Relaxed structures: I4/mmm TiAl3(001) on C2/m Sc2Si2O7(110)

7 cells of TiAl3(001) on 4 of Sc2Si2O7(110), with [110] along [1-10]; the film is strained by −0.6% and −1.9% in the plane and +0.5% along its normal. The learned potential PET-MAD placed the film on the substrate, for up to three pairs of terminations. DFT then relaxed up to 6 Å on each side of the interface, with the rest of the substrate held and the rest of the film rigid, and the same atoms of each slab alone.

The interface (63 Al, 112 O, 32 Sc, 32 Si and 21 Ti atoms), relaxed in r2SCAN+rVV10:
260
Lattice="-0.7165 5.3045 0 -18.724 0 0 0 0 46.08" pbc="T T F"
O -14.44 2.594 6.966
O -9.759 2.594 6.966
O -5.078 2.594 6.966
O -0.397 2.594 6.966
O -16.097 0.288 7.201
O -11.416 0.288 7.201
O -6.735 0.288 7.201
O -2.054 0.288 7.201
Sc -17.697 3.838 7.638
Sc -13.016 3.838 7.638
Sc -8.335 3.838 7.638
Sc -3.654 3.838 7.638
Si -15.34 1.568 7.847
Si -10.659 1.568 7.847
Si -5.978 1.568 7.847
Si -1.297 1.568 7.847
O -16.446 2.558 8.614
O -11.765 2.558 8.614
O -7.084 2.558 8.614
O -2.403 2.558 8.614
O -14.374 1.012 9.048
O -9.693 1.012 9.048
O -5.012 1.012 9.048
O -0.331 1.012 9.048
O -18.337 4.141 9.502
O -13.656 4.141 9.502
O -8.975 4.141 9.502
O -4.294 4.141 9.502
Si -18.51 0.021 10.193
Si -13.829 0.021 10.193
Si -9.148 0.021 10.193
Si -4.467 0.021 10.193
Sc -16.928 2.886 10.632
Sc -12.247 2.886 10.632
Sc -7.566 2.886 10.632
Sc -2.885 2.886 10.632
O -15.808 4.656 10.974
O -11.127 4.656 10.974
O -6.446 4.656 10.974
O -1.765 4.656 10.974
O -17.593 0.978 11.143
O -12.912 0.978 11.143
O -8.231 0.978 11.143
O -3.55 0.978 11.143
O -15.531 2.13 12.124
O -10.85 2.13 12.124
O -6.169 2.13 12.124
O -1.488 2.13 12.124
O -18.064 3.803 12.125
O -13.383 3.803 12.125
O -8.702 3.803 12.125
O -4.021 3.803 12.125
Sc -16.193 0.199 12.556
Sc -11.512 0.199 12.556
Sc -6.831 0.199 12.556
Sc -2.15 0.199 12.556
Si -14.602 3.158 12.989
Si -9.921 3.158 12.989
Si -5.24 3.158 12.989
Si -0.559 3.158 12.989
O -15.531 4.277 13.729
O -10.85 4.277 13.729
O -6.169 4.277 13.729
O -1.488 4.277 13.729
O -18.533 2.305 14.13
O -13.852 2.305 14.13
O -9.171 2.305 14.13
O -4.49 2.305 14.13
O -16.855 0.332 14.53
O -12.174 0.332 14.53
O -7.492 0.332 14.53
O -2.812 0.332 14.53
Si -17.783 1.452 15.27
Si -13.102 1.452 15.27
Si -8.421 1.452 15.27
Si -3.74 1.452 15.27
Sc -16.193 4.41 15.704
Sc -11.512 4.41 15.704
Sc -6.831 4.41 15.704
Sc -2.15 4.41 15.704
O -14.321 0.806 16.134
O -9.64 0.806 16.134
O -4.959 0.806 16.134
O -0.278 0.806 16.134
O -16.855 2.479 16.135
O -12.174 2.479 16.135
O -7.492 2.479 16.135
O -2.812 2.479 16.135
O -14.814 3.63 17.212
O -10.133 3.63 17.212
O -5.452 3.63 17.212
O -0.771 3.63 17.212
O -17.348 5.303 17.213
O -12.667 5.303 17.213
O -7.986 5.303 17.213
O -3.305 5.303 17.213
Sc -15.476 1.7 17.644
Sc -10.795 1.7 17.644
Sc -6.114 1.7 17.644
Sc -1.433 1.7 17.644
Si -18.566 4.657 18.077
Si -13.885 4.657 18.077
Si -9.204 4.657 18.077
Si -4.523 4.657 18.077
O -18.779 0.473 18.817
O -14.098 0.473 18.817
O -9.417 0.473 18.817
O -4.736 0.473 18.817
O -17.817 3.804 19.218
O -13.136 3.804 19.218
O -8.455 3.804 19.218
O -3.774 3.804 19.218
O -16.138 1.832 19.618
O -11.457 1.832 19.618
O -6.776 1.832 19.618
O -2.095 1.832 19.618
Si -17.067 2.951 20.358
Si -12.386 2.951 20.358
Si -7.705 2.951 20.358
Si -3.024 2.951 20.358
Sc -14.76 0.605 20.792
Sc -10.079 0.605 20.792
Sc -5.397 0.605 20.792
Sc -0.717 0.605 20.792
O -18.273 2.279 21.184
O -13.596 2.304 21.233
O -8.93 2.314 21.228
O -4.259 2.318 21.214
O -16.134 3.952 21.243
O -11.441 3.962 21.23
O -6.773 3.978 21.226
O -2.103 3.981 21.218
O -18.762 5.131 22.123
O -14.089 5.111 22.237
O -1.862 1.52 22.261
O -9.411 5.145 22.326
O -4.712 5.162 22.308
O -15.856 1.43 22.375
O -11.197 1.443 22.408
O -6.524 1.485 22.362
Sc -0.648 3.21 22.621
Sc -5.385 3.241 22.733
Sc -14.742 3.189 22.755
Sc -10.076 3.215 22.771
Si -17.145 0.762 23.11
Si -3.09 0.93 23.143
Si -12.471 0.783 23.187
Si -7.778 0.874 23.201
O -18.035 1.918 23.811
O -13.39 1.918 23.911
O -8.671 2.056 23.892
O -4.012 2.068 23.859
O -17.343 4.933 24.147
O -12.645 5.086 24.34
O -7.159 0.04 24.438
O -2.319 0.185 24.36
O -1.433 3.32 24.493
O -15.375 3.372 24.777
O -10.609 3.512 24.833
O -5.827 3.702 24.759
Si -2.132 4.541 25.287
Si -16.558 4.309 25.416
Si -11.745 4.471 25.543
Si -6.866 4.713 25.532
Sc -18.926 2.091 25.681
Sc -14.165 2.058 25.851
Sc -9.29 2.285 25.88
Sc -4.545 2.464 25.855
O -0.24 0.107 25.954
O -15.221 0.266 26.245
O -10.296 0.436 26.289
O -5.342 0.612 26.282
O -17.555 3.396 26.302
O -3.155 3.889 26.341
O -12.764 3.5 26.377
O -7.844 3.73 26.404
Al -18.345 0.166 27.926
Ti -15.441 0.176 28.285
Ti -2.676 3.957 28.282
Ti -10.129 0.637 28.361
Ti -4.844 1.091 28.412
Al -2.049 1.448 28.407
Ti -18.336 2.834 28.381
Ti -13.051 3.109 28.405
Ti -7.866 3.579 28.399
Al -12.796 0.474 28.602
Al -7.535 0.967 28.625
Al -15.648 2.806 28.625
Al -10.434 3.267 28.653
Al -5.262 3.705 28.669
Al -16.926 1.27 30.531
Al -3.329 0.067 30.56
Al -0.725 0.614 30.605
Al -14.284 1.537 30.618
Al -11.633 1.848 30.645
Al -8.994 2.131 30.649
Al -3.704 2.693 30.603
Al -1.127 3.269 30.609
Al -17.268 3.933 30.574
Al -14.585 4.2 30.64
Al -11.97 4.501 30.6
Al -9.339 4.786 30.646
Al -6.685 5.082 30.605
Al -6.363 2.417 30.674
Ti -12.759 0.331 32.747
Ti -2.244 1.732 32.735
Al -18.356 2.227 32.737
Ti -15.741 2.646 32.739
Al -2.599 4.387 32.728
Ti -18.718 4.884 32.74
Al -16.11 5.295 32.727
Al -10.129 0.655 32.761
Ti -7.496 0.997 32.755
Al -4.861 1.332 32.755
Al -13.111 2.985 32.763
Ti -10.48 3.31 32.759
Al -7.848 3.654 32.764
Ti -5.218 3.986 32.756
Al -3.385 0.281 34.888
Al -0.761 0.66 34.885
Al -16.862 1.039 34.888
Al -14.238 1.418 34.885
Al -11.614 1.796 34.888
Al -8.991 2.176 34.885
Al -6.367 2.554 34.888
Al -3.743 2.933 34.885
Al -1.119 3.312 34.888
Al -17.22 3.691 34.885
Al -14.596 4.07 34.888
Al -11.973 4.449 34.885
Al -9.349 4.828 34.888
Al -6.725 5.207 34.885
Al -12.751 0.281 36.99
Ti -10.125 0.659 37.041
Al -7.503 1.038 36.99
Ti -4.878 1.417 37.041
Al -2.256 1.796 36.99
Ti -18.355 2.174 37.041
Al -15.732 2.554 36.99
Ti -13.107 2.932 37.041
Al -10.485 3.312 36.99
Ti -7.86 3.69 37.041
Al -5.238 4.069 36.99
Ti -2.612 4.448 37.041
Al -18.714 4.827 36.99
Ti -16.089 5.205 37.041
Al -3.389 0.284 39.107
Al -0.764 0.66 39.104
Al -16.865 1.042 39.107
Al -14.241 1.418 39.104
Al -11.618 1.8 39.107
Al -8.993 2.176 39.104
Al -6.371 2.558 39.107
Al -3.746 2.934 39.104
Al -1.123 3.315 39.107
Al -17.223 3.692 39.104
Al -14.6 4.073 39.107
Al -11.975 4.449 39.104
Al -9.352 4.831 39.107
Al -6.728 5.207 39.104

The strained slab of I4/mmm TiAl3(001) alone (63 Al and 21 Ti atoms), relaxed in r2SCAN+rVV10:
84
Lattice="-0.7165 5.3045 0 -18.724 0 0 0 0 24" pbc="T T F"
Al -12.747 0.31 6.625
Al -7.499 1.062 6.625
Al -2.253 1.823 6.622
Al -15.724 2.587 6.618
Al -10.479 3.335 6.625
Al -5.237 4.101 6.619
Al -18.707 4.85 6.621
Ti -10.122 0.682 6.72
Ti -4.878 1.449 6.718
Ti -18.345 2.198 6.723
Ti -13.103 2.962 6.719
Ti -7.856 3.715 6.72
Ti -2.614 4.475 6.723
Ti -16.086 5.239 6.718
Al -3.383 0.305 8.821
Al -0.76 0.687 8.816
Al -16.86 1.062 8.823
Al -14.238 1.446 8.824
Al -11.613 1.822 8.824
Al -8.989 2.2 8.825
Al -6.365 2.581 8.823
Al -3.741 2.958 8.822
Al -1.118 3.34 8.816
Al -17.218 3.713 8.822
Al -14.595 4.099 8.829
Al -11.971 4.474 8.827
Al -9.347 4.852 8.826
Al -6.724 5.233 8.829
Al -4.873 1.444 10.949
Al -18.352 2.201 10.947
Al -2.608 4.475 10.946
Al -16.087 5.233 10.95
Ti -12.745 0.307 11.003
Al -10.122 0.686 10.952
Ti -7.498 1.064 11.003
Ti -2.251 1.823 11.002
Ti -15.728 2.581 11.003
Al -13.103 2.959 10.951
Ti -10.48 3.338 11.003
Al -7.856 3.716 10.951
Ti -5.232 4.096 11.003
Ti -18.709 4.853 11.002
Al -3.383 0.307 13.129
Al -0.759 0.686 13.126
Al -16.859 1.065 13.129
Al -14.236 1.444 13.126
Al -11.612 1.823 13.129
Al -8.988 2.202 13.126
Al -6.365 2.58 13.129
Al -3.741 2.96 13.126
Al -1.117 3.338 13.129
Al -17.218 3.717 13.126
Al -14.594 4.096 13.129
Al -11.97 4.475 13.126
Al -9.347 4.854 13.129
Al -6.723 5.233 13.126
Al -12.748 0.307 15.232
Al -7.501 1.065 15.232
Al -2.254 1.822 15.232
Al -15.73 2.58 15.232
Al -10.483 3.338 15.232
Al -5.235 4.096 15.232
Al -18.712 4.854 15.232
Ti -10.123 0.685 15.283
Ti -4.876 1.443 15.283
Ti -18.352 2.201 15.283
Ti -13.105 2.958 15.283
Ti -7.858 3.716 15.283
Ti -2.61 4.474 15.283
Ti -16.087 5.232 15.283
Al -3.386 0.31 17.349
Al -0.762 0.687 17.346
Al -16.863 1.068 17.349
Al -14.238 1.444 17.346
Al -11.616 1.826 17.349
Al -8.991 2.202 17.346
Al -6.368 2.584 17.349
Al -3.744 2.96 17.346
Al -1.121 3.342 17.349
Al -17.22 3.718 17.346
Al -14.598 4.099 17.349
Al -11.973 4.476 17.346
Al -9.35 4.857 17.349
Al -6.725 5.233 17.346

The interface (63 Al, 112 O, 32 Sc, 32 Si and 21 Ti atoms), relaxed in r2SCAN+rVV10:
260
Lattice="-0.7165 5.3045 0 -18.724 0 0 0 0 46.08" pbc="T T F"
O -14.44 2.594 7.029
O -9.759 2.594 7.029
O -5.078 2.594 7.029
O -0.397 2.594 7.029
O -16.097 0.288 7.264
O -11.416 0.288 7.264
O -6.735 0.288 7.264
O -2.054 0.288 7.264
Sc -17.697 3.838 7.7
Sc -13.016 3.838 7.7
Sc -8.335 3.838 7.7
Sc -3.654 3.838 7.7
Si -15.34 1.568 7.91
Si -10.659 1.568 7.91
Si -5.978 1.568 7.91
Si -1.297 1.568 7.91
O -16.446 2.558 8.677
O -11.765 2.558 8.677
O -7.084 2.558 8.677
O -2.403 2.558 8.677
O -14.374 1.012 9.111
O -9.693 1.012 9.111
O -5.012 1.012 9.111
O -0.331 1.012 9.111
O -18.337 4.141 9.564
O -13.656 4.141 9.564
O -8.975 4.141 9.564
O -4.294 4.141 9.564
Si -18.51 0.021 10.255
Si -13.829 0.021 10.255
Si -9.148 0.021 10.255
Si -4.467 0.021 10.255
Sc -16.928 2.886 10.695
Sc -12.247 2.886 10.695
Sc -7.566 2.886 10.695
Sc -2.885 2.886 10.695
O -15.808 4.656 11.037
O -11.127 4.656 11.037
O -6.446 4.656 11.037
O -1.765 4.656 11.037
O -17.593 0.978 11.206
O -12.912 0.978 11.206
O -8.231 0.978 11.206
O -3.55 0.978 11.206
O -15.531 2.13 12.187
O -10.85 2.13 12.187
O -6.169 2.13 12.187
O -1.488 2.13 12.187
O -18.064 3.803 12.188
O -13.383 3.803 12.188
O -8.702 3.803 12.188
O -4.021 3.803 12.188
Sc -16.193 0.199 12.618
Sc -11.512 0.199 12.618
Sc -6.831 0.199 12.618
Sc -2.15 0.199 12.618
Si -14.602 3.158 13.052
Si -9.921 3.158 13.052
Si -5.24 3.158 13.052
Si -0.559 3.158 13.052
O -15.531 4.277 13.792
O -10.85 4.277 13.792
O -6.169 4.277 13.792
O -1.488 4.277 13.792
O -18.533 2.305 14.192
O -13.852 2.305 14.192
O -9.171 2.305 14.192
O -4.49 2.305 14.192
O -16.855 0.332 14.592
O -12.174 0.332 14.592
O -7.492 0.332 14.592
O -2.812 0.332 14.592
Si -17.783 1.452 15.333
Si -13.102 1.452 15.333
Si -8.421 1.452 15.333
Si -3.74 1.452 15.333
Sc -16.193 4.41 15.766
Sc -11.512 4.41 15.766
Sc -6.831 4.41 15.766
Sc -2.15 4.41 15.766
O -14.321 0.806 16.197
O -9.64 0.806 16.197
O -4.959 0.806 16.197
O -0.278 0.806 16.197
O -16.855 2.479 16.198
O -12.174 2.479 16.198
O -7.492 2.479 16.198
O -2.812 2.479 16.198
O -14.814 3.63 17.275
O -10.133 3.63 17.275
O -5.452 3.63 17.275
O -0.771 3.63 17.275
O -17.348 5.303 17.276
O -12.667 5.303 17.276
O -7.986 5.303 17.276
O -3.305 5.303 17.276
Sc -15.476 1.7 17.706
Sc -10.795 1.7 17.706
Sc -6.114 1.7 17.706
Sc -1.433 1.7 17.706
Si -18.566 4.657 18.14
Si -13.885 4.657 18.14
Si -9.204 4.657 18.14
Si -4.523 4.657 18.14
O -18.779 0.473 18.88
O -14.098 0.473 18.88
O -9.417 0.473 18.88
O -4.736 0.473 18.88
O -17.817 3.804 19.28
O -13.136 3.804 19.28
O -8.455 3.804 19.28
O -3.774 3.804 19.28
O -16.138 1.832 19.68
O -11.457 1.832 19.68
O -6.776 1.832 19.68
O -2.095 1.832 19.68
Si -17.067 2.951 20.421
Si -12.386 2.951 20.421
Si -7.705 2.951 20.421
Si -3.024 2.951 20.421
Sc -14.76 0.605 20.854
Sc -10.079 0.605 20.854
Sc -5.397 0.605 20.854
Sc -0.717 0.605 20.854
O -18.298 2.311 21.28
O -13.581 2.291 21.283
O -8.915 2.284 21.266
O -4.243 2.319 21.297
O -11.445 3.94 21.305
O -16.147 3.976 21.294
O -6.77 3.961 21.293
O -2.073 3.974 21.283
O -14.075 5.096 22.147
O -9.361 5.112 22.16
O -15.888 1.534 22.341
O -4.75 5.152 22.327
O -1.84 1.485 22.428
O -18.728 5.153 22.427
O -11.154 1.364 22.511
O -6.531 1.468 22.457
Sc -10.006 3.212 22.712
Sc -14.695 3.194 22.753
Sc -5.404 3.217 22.842
Sc -0.695 3.227 22.808
Si -12.469 0.681 23.173
Si -7.785 0.736 23.199
Si -3.118 0.86 23.228
Si -17.074 0.899 23.256
O -13.353 1.821 23.908
O -8.758 1.791 23.972
O -4.004 2.019 23.96
O -17.982 2.06 23.964
O -12.807 4.753 24.216
O -7.915 4.938 24.22
O -16.183 0.132 24.387
O -3.238 5.211 24.381
O -10.433 3.725 24.613
O -15.34 3.325 24.759
O -1.181 3.678 24.832
O -6.01 3.411 24.88
Si -11.733 4.321 25.356
Si -7.164 4.373 25.541
Si -16.106 4.567 25.485
Si -2.275 4.668 25.558
Sc -13.999 2.113 25.85
Sc -9.683 2.07 25.792
Sc -4.685 2.203 25.95
Sc -18.554 2.502 25.931
O -14.256 0.13 26.279
O -10.8 0.325 26.279
O -5.789 0.373 26.298
O -0.823 0.666 26.259
O -12.126 3.012 26.272
O -8.26 3.481 26.391
O -3.323 3.773 26.455
O -17.246 4.066 26.509
Al -5.954 0.558 28.211
Al -0.846 0.964 28.196
Al -14.604 5.118 28.237
Al -11.145 0.263 28.253
Al -11.717 2.873 28.269
Al -8.824 3.319 28.261
Al -3.609 3.966 28.314
Al -8.55 0.681 28.428
Al -17.285 4.476 28.362
Al -17.002 1.81 28.485
Al -14.484 2.513 28.511
Al -6.118 3.21 28.533
Al -1.02 3.651 28.545
Al -3.44 1.26 28.564
Ti -12.763 1.279 30.284
Ti -10.508 4.33 30.298
Ti -18.027 0.267 30.446
Al -10.12 1.675 30.45
Al -13.151 3.931 30.447
Al -15.413 0.844 30.482
Ti -7.485 2.004 30.474
Ti -2.271 2.6 30.549
Ti -15.805 3.514 30.464
Al -7.86 4.648 30.463
Ti -5.232 4.925 30.466
Al -2.626 5.256 30.541
Al -4.868 2.27 30.647
Al -18.369 2.931 30.639
Al -11.279 0.106 32.547
Al -11.642 2.756 32.55
Al -8.663 0.473 32.572
Al -6.03 0.799 32.622
Al -3.392 1.141 32.643
Al -0.772 1.495 32.642
Al -16.864 1.903 32.638
Al -14.256 2.36 32.573
Al -9.019 3.123 32.581
Al -6.4 3.461 32.616
Al -3.77 3.8 32.641
Al -1.138 4.153 32.63
Al -17.238 4.561 32.608
Al -14.62 5.008 32.582
Ti -1.913 0.044 34.731
Ti -15.39 0.802 34.731
Ti -10.142 1.56 34.731
Ti -4.895 2.317 34.731
Ti -18.372 3.075 34.731
Ti -13.124 3.833 34.731
Ti -7.877 4.591 34.731
Al -18.015 0.423 34.792
Al -12.768 1.181 34.792
Al -7.521 1.938 34.792
Al -2.273 2.696 34.792
Al -15.75 3.454 34.792
Al -10.503 4.212 34.792
Al -5.255 4.97 34.792
Al -11.277 0.044 36.939
Al -8.653 0.423 36.934
Al -6.03 0.802 36.939
Al -3.406 1.181 36.934
Al -0.782 1.56 36.939
Al -16.883 1.939 36.934
Al -14.259 2.317 36.939
Al -11.635 2.696 36.934
Al -9.012 3.075 36.939
Al -6.388 3.454 36.934
Al -3.764 3.833 36.939
Al -1.141 4.212 36.934
Al -17.241 4.591 36.939
Al -14.617 4.97 36.934
Ti -18.018 0.42 39.003
Ti -12.771 1.177 39.003
Ti -7.523 1.935 39.003
Ti -2.276 2.693 39.003
Ti -15.753 3.451 39.003
Ti -10.505 4.208 39.003
Ti -5.258 4.966 39.003
Al -1.919 0.04 39.096
Al -15.395 0.798 39.096
Al -10.148 1.556 39.096
Al -4.901 2.314 39.096
Al -18.377 3.071 39.096
Al -13.13 3.829 39.096
Al -7.883 4.587 39.096

The strained slab of I4/mmm TiAl3(001) alone (63 Al and 21 Ti atoms), relaxed in r2SCAN+rVV10:
84
Lattice="-0.7165 5.3045 0 -18.724 0 0 0 0 24" pbc="T T F"
Al -11.25 0.032 6.688
Al -8.626 0.411 6.687
Al -6.002 0.79 6.688
Al -3.379 1.169 6.687
Al -0.755 1.548 6.688
Al -16.855 1.927 6.687
Al -14.232 2.305 6.688
Al -11.608 2.685 6.687
Al -8.984 3.063 6.688
Al -6.361 3.443 6.687
Al -3.737 3.821 6.688
Al -1.113 4.2 6.687
Al -17.214 4.579 6.688
Al -14.59 4.958 6.687
Ti -17.988 0.411 8.691
Ti -12.741 1.169 8.691
Ti -7.493 1.927 8.691
Ti -2.246 2.685 8.691
Ti -15.723 3.442 8.691
Ti -10.475 4.2 8.691
Ti -5.228 4.958 8.691
Al -1.888 0.032 8.799
Al -15.364 0.79 8.799
Al -10.117 1.548 8.799
Al -4.87 2.306 8.799
Al -18.346 3.063 8.799
Al -13.099 3.821 8.799
Al -7.851 4.579 8.799
Al -11.249 0.033 10.855
Al -8.625 0.411 10.858
Al -6.002 0.791 10.855
Al -3.378 1.169 10.858
Al -0.754 1.549 10.855
Al -16.855 1.926 10.858
Al -14.231 2.306 10.855
Al -11.607 2.684 10.858
Al -8.984 3.064 10.855
Al -6.36 3.442 10.858
Al -3.736 3.822 10.855
Al -1.113 4.2 10.858
Al -17.213 4.58 10.855
Al -14.589 4.958 10.858
Ti -1.886 0.033 12.98
Al -17.988 0.411 13.041
Ti -15.363 0.79 12.98
Al -12.741 1.169 13.041
Ti -10.115 1.548 12.98
Al -7.494 1.927 13.041
Ti -4.868 2.306 12.98
Al -2.246 2.685 13.041
Ti -18.344 3.064 12.98
Al -15.723 3.443 13.041
Ti -13.097 3.822 12.98
Al -10.476 4.2 13.041
Ti -7.85 4.579 12.98
Al -5.228 4.958 13.041
Al -11.25 0.033 15.188
Al -8.626 0.412 15.184
Al -6.003 0.79 15.188
Al -3.379 1.169 15.184
Al -0.755 1.548 15.188
Al -16.856 1.927 15.184
Al -14.232 2.306 15.188
Al -11.608 2.685 15.184
Al -8.984 3.064 15.188
Al -6.361 3.443 15.184
Al -3.737 3.822 15.188
Al -1.113 4.2 15.184
Al -17.214 4.579 15.188
Al -14.59 4.958 15.184
Al -1.891 0.029 17.345
Ti -17.991 0.408 17.252
Al -15.368 0.787 17.345
Ti -12.743 1.166 17.252
Al -10.121 1.544 17.345
Ti -7.496 1.924 17.252
Al -4.873 2.302 17.345
Ti -2.249 2.681 17.252
Al -18.35 3.06 17.345
Ti -15.726 3.439 17.252
Al -13.103 3.818 17.345
Ti -10.478 4.197 17.252
Al -7.855 4.575 17.345
Ti -5.231 4.955 17.252
